Relaxed surfaces of SiZr2S2 (P4/nmm)

Miller indices refer to the conventional cell with roughly a = 3.6 Å, c = 13.2 Å. A slab's termination, or an adsorbate's site, needn't be the most stable one. Unless it was free, the lattice is the bulk crystal's, which may come from another functional.

A (001) slab (4 S, 2 Si and 4 Zr atoms), relaxed in r2SCAN with the first 2 atoms held:
10
Lattice="3.5615 0 0 0 3.5615 0 0 0 26.7515" pbc="T T F"
Zr 0 1.781 12.772
S 1.781 0 13.767
S 0 1.781 7.502
Zr 1.781 0 8.468
Si 0 0 10.63
Si 1.781 1.781 10.63
S 0 1.781 16.035
Zr 1.781 0 16.58
Zr 0 1.781 18.626
S 1.781 0 19.365
